Relaxed structures from a DFT study of F on O's site next to interstitial N in HfO2 (P21/c)

They can include metastable forms and reference structures, such as a clean host or a free molecule. Learned potentials proposed many of the starting structures, and made any amorphous part.

A periodic cell (FHf48NO95, charge +3, net moment 1 μB), relaxed in r2SCAN:
145
Lattice="-4.2421 10.3633 -5.2226 4.2421 10.3633 5.2226 11.0983 -5.1817 -5.2226" pbc="T T T"
Hf 7.648 7.731 -8.936
O 6.266 6.431 -7.932
O 6.559 3.83 -7.694
O 6.686 9.091 -7.724
O 8.498 1.738 -7.09
O 3.378 6.894 -7.019
F 8.448 7.05 -6.871
Hf -0.005 7.985 -6.771
Hf 5.018 2.776 -6.724
Hf 5.088 7.956 -6.727
Hf 2.27 10.582 -6.366
Hf 7.3 0.207 -6.321
Hf 7.279 5.276 -6.299
Hf 2.189 5.39 -6.312
Hf 7.304 10.583 -6.292
O 3.956 9.503 -6.052
O 9.052 9.487 -6.065
O 9.031 -0.849 -6.038
O 9.016 4.243 -5.974
O 3.9 4.298 -6.012
O -1.175 9.502 -5.932
O 10.839 6.534 -5.358
O 0.651 11.682 -5.35
O 10.98 -3.827 -5.316
O 5.734 1.339 -5.338
O 10.848 1.346 -5.315
O 0.631 6.522 -5.332
O 5.732 6.479 -5.343
O 5.731 11.696 -5.325
O 10.826 11.686 -5.327
O 6.234 3.854 -5.112
O 1.212 9.001 -5.142
O 6.237 9.006 -5.116
O 8.057 6.042 -4.458
O 8.045 0.894 -4.435
O 2.929 6.013 -4.395
O 2.918 11.202 -4.409
O 8.036 11.205 -4.412
Hf -0.155 10.177 -4.218
Hf 9.719 -0.184 -4.128
Hf 4.653 4.958 -4.119
Hf 9.772 4.967 -4.118
Hf 4.668 10.136 -4.124
Hf 9.734 10.102 -4.142
O -2.199 11.071 -4.088
Hf 9.743 15.314 -4.12
Hf 6.872 2.394 -3.694
Hf 11.992 2.374 -3.68
Hf 1.797 7.514 -3.695
Hf 6.871 7.528 -3.708
Hf 11.99 7.558 -3.69
Hf 6.845 12.728 -3.704
Hf 11.837 12.659 -3.706
Hf 1.823 12.767 -3.699
O 8.622 -1.738 -3.42
O 3.475 3.436 -3.397
O 8.597 3.475 -3.399
O 3.485 8.623 -3.426
O 8.593 8.606 -3.43
O -1.865 9.013 -3.362
O -1.62 13.721 -3.435
O 3.502 13.83 -3.41
O 8.565 13.808 -3.439
N -2.489 10.2 -3.085
O 10.416 1.242 -2.71
O 5.314 1.264 -2.725
O 5.293 6.433 -2.721
O 10.429 6.433 -2.721
O 0.157 6.467 -2.719
O 0.214 11.63 -2.736
O 5.269 11.613 -2.715
O 10.377 11.569 -2.728
O 5.305 16.816 -2.723
O 5.81 -1.25 -2.516
O 0.68 3.936 -2.489
O 5.794 3.925 -2.502
O 10.925 3.922 -2.498
O 0.608 9.083 -2.549
O 5.796 9.098 -2.502
O 10.906 9.092 -2.507
O 0.694 14.317 -2.503
O 5.796 14.291 -2.493
O 7.64 1.729 -1.815
O 12.717 1.735 -1.781
O 2.488 6.912 -1.788
O 7.62 6.883 -1.815
O 12.748 6.906 -1.805
O 2.486 12.121 -1.779
O 7.575 12.065 -1.814
O 2.512 17.293 -1.815
O 2.484 1.7 -1.696
Hf -0.897 2.815 -1.536
Hf 4.22 2.809 -1.53
Hf 9.353 2.823 -1.515
Hf 4.234 7.982 -1.523
Hf 9.33 7.983 -1.521
Hf -0.765 13.233 -1.503
Hf 4.23 13.173 -1.502
Hf -0.868 7.941 -1.445
Hf 1.294 0.148 -1.146
Hf 1.338 5.401 -1.088
Hf 6.446 5.391 -1.087
Hf 11.56 5.401 -1.09
Hf 1.335 10.584 -1.084
Hf 6.421 10.562 -1.081
Hf 1.353 15.806 -1.087
O 3.041 4.317 -0.806
O 8.158 4.304 -0.793
O 13.308 4.344 -0.813
O 3.04 9.5 -0.831
O 8.154 9.489 -0.806
O 3.046 14.704 -0.8
O 4.856 6.495 -0.107
O 9.997 6.521 -0.108
O 4.858 11.694 -0.1
O 5.35 3.829 0.111
O 0.214 3.887 0.111
O 10.483 3.855 0.109
O 0.255 9.03 0.106
O 5.343 9.016 0.109
O 10.485 9.039 0.103
O 0.275 14.227 0.103
O 5.351 14.204 0.13
O 0.254 19.387 0.128
O 2.044 6.009 0.838
O 7.186 6.054 0.807
O 12.32 6.066 0.808
O 2.049 11.22 0.803
O 7.169 11.232 0.827
O 2.101 16.533 0.791
Hf 3.788 4.969 1.079
Hf 8.915 4.977 1.085
Hf 3.774 10.147 1.07
Hf 8.9 10.157 1.081
Hf 3.786 15.342 1.088
Hf 6.01 7.549 1.508
Hf 11.12 7.565 1.516
Hf 5.993 12.733 1.536
O 2.62 8.622 1.796
O 7.713 8.667 1.823
O 2.606 13.841 1.804
O 4.436 6.446 2.503
O 4.428 11.608 2.501
O 4.925 9.109 2.718
Hf 3.332 7.98 3.691

A periodic cell (FHf48NO95, charge +2), relaxed in r2SCAN:
145
Lattice="-4.2421 10.3633 -5.2226 4.2421 10.3633 5.2226 11.0983 -5.1817 -5.2226" pbc="T T T"
Hf 7.664 7.682 -8.961
O 6.277 6.421 -7.948
O 6.586 3.846 -7.717
O 6.692 9.079 -7.733
O 8.493 1.7 -7.088
O 3.389 6.886 -7.027
F 8.443 7.064 -6.878
Hf 5.036 2.784 -6.73
Hf -0.012 8.007 -6.744
Hf 5.097 7.956 -6.732
Hf 7.299 0.206 -6.317
Hf 7.325 5.262 -6.336
Hf 2.19 5.397 -6.31
Hf 2.234 10.571 -6.328
Hf 7.308 10.575 -6.304
O 9.054 9.488 -6.066
O 9.025 -0.864 -6.031
O 3.9 4.298 -6.016
O -1.184 9.517 -5.972
O 3.94 9.483 -6.039
O 8.988 4.163 -5.925
O 5.75 6.472 -5.36
O 10.834 6.521 -5.367
O 10.915 -3.823 -5.34
O 5.734 1.337 -5.333
O 10.85 1.335 -5.327
O 0.629 6.523 -5.335
O 0.64 11.694 -5.333
O 5.738 11.688 -5.33
O 10.823 11.676 -5.338
O 6.238 3.849 -5.124
O 1.16 9.021 -5.106
O 6.24 9.002 -5.122
O 8.076 6.041 -4.475
O 8.05 0.889 -4.43
O 2.934 6.037 -4.402
O 2.943 11.22 -4.412
O 8.037 11.203 -4.415
O -2.286 11.052 -4.206
Hf 9.73 -0.199 -4.132
Hf 9.774 4.947 -4.114
Hf 4.654 4.96 -4.133
Hf 4.673 10.133 -4.128
Hf 9.738 10.106 -4.144
Hf -0.292 10.227 -4.139
Hf 9.751 15.318 -4.134
Hf 6.869 2.384 -3.689
Hf 11.989 2.371 -3.687
Hf 1.776 7.544 -3.703
Hf 6.879 7.516 -3.723
Hf 11.987 7.551 -3.694
Hf 6.854 12.728 -3.703
Hf 11.841 12.665 -3.711
Hf 1.831 12.766 -3.709
O 8.619 -1.739 -3.418
O 3.477 3.44 -3.402
O 8.581 3.477 -3.373
O 3.48 8.636 -3.42
O 8.594 8.606 -3.434
O -1.878 8.856 -3.402
O -1.615 13.724 -3.435
O 3.509 13.842 -3.4
O 8.574 13.808 -3.438
N -2.107 10.214 -2.949
O 10.414 1.236 -2.716
O 5.304 1.258 -2.717
O 5.297 6.434 -2.732
O 10.424 6.427 -2.725
O 0.164 6.468 -2.729
O 5.283 11.614 -2.718
O 10.366 11.572 -2.723
O 0.269 11.694 -2.73
O 5.308 16.814 -2.72
O 5.808 -1.255 -2.501
O 0.675 3.941 -2.495
O 5.792 3.923 -2.504
O 10.915 3.912 -2.494
O 0.607 9.109 -2.515
O 5.801 9.097 -2.506
O 10.904 9.091 -2.507
O 0.699 14.333 -2.503
O 5.808 14.292 -2.493
O 7.626 1.713 -1.807
O 12.715 1.73 -1.788
O 2.485 6.92 -1.79
O 7.626 6.874 -1.826
O 12.736 6.906 -1.809
O 2.516 12.112 -1.779
O 7.586 12.069 -1.809
O 2.51 17.296 -1.812
O 2.47 1.721 -1.703
Hf -0.9 2.813 -1.542
Hf 4.22 2.804 -1.523
Hf 9.338 2.811 -1.508
Hf -0.874 7.933 -1.469
Hf 4.232 7.985 -1.529
Hf 9.329 7.981 -1.524
Hf -0.758 13.233 -1.511
Hf 4.239 13.176 -1.503
Hf 1.297 0.151 -1.12
Hf 1.341 5.402 -1.095
Hf 6.444 5.39 -1.089
Hf 11.553 5.398 -1.091
Hf 1.34 10.587 -1.09
Hf 6.427 10.564 -1.084
Hf 1.355 15.809 -1.09
O 3.046 4.322 -0.809
O 8.151 4.298 -0.784
O 13.286 4.336 -0.821
O 3.046 9.501 -0.826
O 8.155 9.486 -0.807
O 3.051 14.704 -0.803
O 4.858 6.499 -0.114
O 9.99 6.519 -0.111
O 4.867 11.694 -0.102
O 5.355 3.839 0.11
O 0.226 3.873 0.104
O 10.476 3.85 0.112
O 0.253 9.025 0.112
O 5.349 9.018 0.107
O 10.479 9.033 0.111
O 0.275 14.218 0.101
O 5.354 14.207 0.13
O 0.218 19.372 0.105
O 2.045 6.011 0.834
O 7.187 6.059 0.803
O 12.31 6.06 0.806
O 2.05 11.219 0.806
O 7.172 11.229 0.828
O 2.093 16.511 0.789
Hf 3.788 4.969 1.08
Hf 8.916 4.98 1.091
Hf 3.779 10.148 1.074
Hf 8.9 10.152 1.087
Hf 3.783 15.341 1.085
Hf 6.013 7.554 1.51
Hf 11.117 7.56 1.521
Hf 5.997 12.733 1.538
O 2.615 8.624 1.792
O 7.72 8.66 1.818
O 2.6 13.839 1.796
O 4.434 6.453 2.495
O 4.426 11.612 2.495
O 4.922 9.111 2.718
Hf 3.332 7.981 3.687

A periodic cell (FHf48NO95), relaxed in r2SCAN:
145
Lattice="-4.2421 10.3633 -5.2226 4.2421 10.3633 5.2226 11.0983 -5.1817 -5.2226" pbc="T T T"
Hf 7.747 7.559 -8.927
O 6.178 6.452 -7.939
O 6.665 3.926 -7.709
O 6.668 9.127 -7.729
O 8.485 1.729 -7.011
O 3.372 6.917 -7.018
O 8.48 6.921 -7.021
Hf -0.026 7.989 -6.753
Hf 5.088 2.801 -6.734
Hf 5.099 7.998 -6.745
Hf 7.307 0.211 -6.302
Hf 2.2 5.398 -6.317
Hf 7.308 5.405 -6.306
Hf 2.197 10.577 -6.315
Hf 7.324 10.6 -6.327
O 3.931 9.519 -6.057
O 9.037 -0.867 -6.041
O 3.919 4.311 -6.033
O 9.029 4.329 -6.04
O -1.218 9.492 -6.044
O 9.038 9.52 -6.034
O 5.749 11.696 -5.352
O 10.844 -3.858 -5.339
O 5.744 1.332 -5.325
O 10.863 1.349 -5.343
O 0.619 6.514 -5.341
O 5.733 6.523 -5.336
O 10.81 6.547 -5.322
O 0.621 11.693 -5.335
O 10.855 11.7 -5.307
O 6.228 3.848 -5.104
O 1.102 9.03 -5.126
O 6.247 9.036 -5.129
O 8.054 0.86 -4.407
O 2.931 6.026 -4.441
O 8.037 6.043 -4.407
O -2.186 11.232 -4.426
O 2.929 11.214 -4.404
O 8.069 11.251 -4.432
Hf -0.465 10.146 -4.152
Hf 9.77 -0.228 -4.144
Hf 4.659 4.964 -4.136
Hf 9.754 4.973 -4.121
Hf 4.658 10.128 -4.139
Hf 9.771 10.138 -4.12
Hf 9.766 15.327 -4.098
Hf 6.87 2.372 -3.695
Hf 11.957 2.371 -3.741
Hf 1.768 7.542 -3.724
Hf 6.87 7.564 -3.704
Hf 11.984 7.552 -3.695
Hf 1.763 12.736 -3.708
Hf 6.876 12.733 -3.692
Hf 11.996 12.73 -3.675
O 3.519 8.575 -3.506
O 8.604 -1.73 -3.43
O 3.487 3.462 -3.411
O 8.589 3.454 -3.425
O -1.638 8.642 -3.424
O 8.606 8.63 -3.43
O -1.638 13.832 -3.421
O 3.485 13.812 -3.428
O 8.589 13.822 -3.387
O 10.44 1.279 -2.763
O 5.3 1.251 -2.72
O 0.172 6.442 -2.729
O 5.327 6.416 -2.731
O 10.42 6.435 -2.715
O 0.165 11.635 -2.735
O 5.297 11.614 -2.727
O 10.417 11.611 -2.711
O 5.301 16.802 -2.722
O 5.794 -1.257 -2.501
O 0.685 3.93 -2.502
O 5.799 3.914 -2.492
O 10.883 3.923 -2.487
O 0.668 9.113 -2.51
O 5.817 9.099 -2.527
O 10.916 9.101 -2.493
O 0.68 14.306 -2.504
O 5.79 14.285 -2.498
O 12.759 1.739 -1.857
O 2.529 6.816 -1.902
O 2.502 1.72 -1.798
O 7.612 1.728 -1.798
O 7.62 6.91 -1.797
O 12.741 6.882 -1.8
O 2.479 12.106 -1.8
O 7.615 12.08 -1.802
O 2.479 17.282 -1.798
Hf -0.886 2.798 -1.53
Hf 4.225 2.807 -1.517
Hf 9.333 2.811 -1.519
Hf 4.23 7.936 -1.542
Hf -0.894 8 -1.531
Hf 9.342 7.981 -1.52
Hf -0.905 13.194 -1.524
Hf 4.221 13.173 -1.531
Hf 1.308 0.219 -1.105
Hf 1.333 5.398 -1.103
Hf 6.453 5.392 -1.089
Hf 11.562 5.383 -1.069
Hf 1.25 10.626 -1.118
Hf 6.439 10.552 -1.1
Hf 1.332 15.76 -1.087
N 3.112 9.62 -0.965
O 3.042 4.306 -0.794
O 8.171 4.316 -0.806
O 8.189 9.513 -0.828
O 3.049 14.687 -0.821
O 13.249 4.263 -0.692
O 4.905 6.48 -0.106
O 9.991 6.509 -0.11
O 4.876 11.71 -0.104
O 2.939 8.5 0.021
O 0.245 3.842 0.106
O 5.362 3.837 0.113
O 10.472 3.843 0.124
O 5.477 9.047 0.107
O 10.479 9.025 0.115
O 0.218 9.053 0.117
O 0.248 14.222 0.116
O 5.355 14.208 0.108
O 0.258 19.389 0.13
O 7.19 6.048 0.821
O 2.069 6.07 0.813
O 12.292 6.051 0.83
O 2.04 11.227 0.796
O 7.19 11.24 0.805
O 2.062 16.404 0.817
Hf 3.81 10.199 0.984
Hf 3.792 4.973 1.088
Hf 8.904 4.966 1.094
Hf 8.896 10.147 1.086
Hf 3.79 15.327 1.089
Hf 5.991 7.561 1.509
Hf 11.116 7.558 1.528
Hf 6.016 12.741 1.524
O 7.721 8.639 1.802
O 2.616 13.81 1.795
F 2.335 8.995 2.17
O 4.388 6.466 2.504
O 4.446 11.624 2.493
O 4.811 9.079 2.695
Hf 3.376 7.974 3.805
